Relaxed crystal structures

Co13Ni10B6 (Fm-3m), relaxed in r2SCAN:
{"group": "Fm-3m", "cell": {"a": 10.37}, "sites": [["Ni", "8c", 0.25, 0.25, 0.25], ["Co", "4a", 0, 0, 0], ["Ni", "32f", 0.382, 0.382, 0.382], ["Co", "48h", 0, 0.1685, 0.1685], ["B", "24e", 0.2776, 0, 0]]}
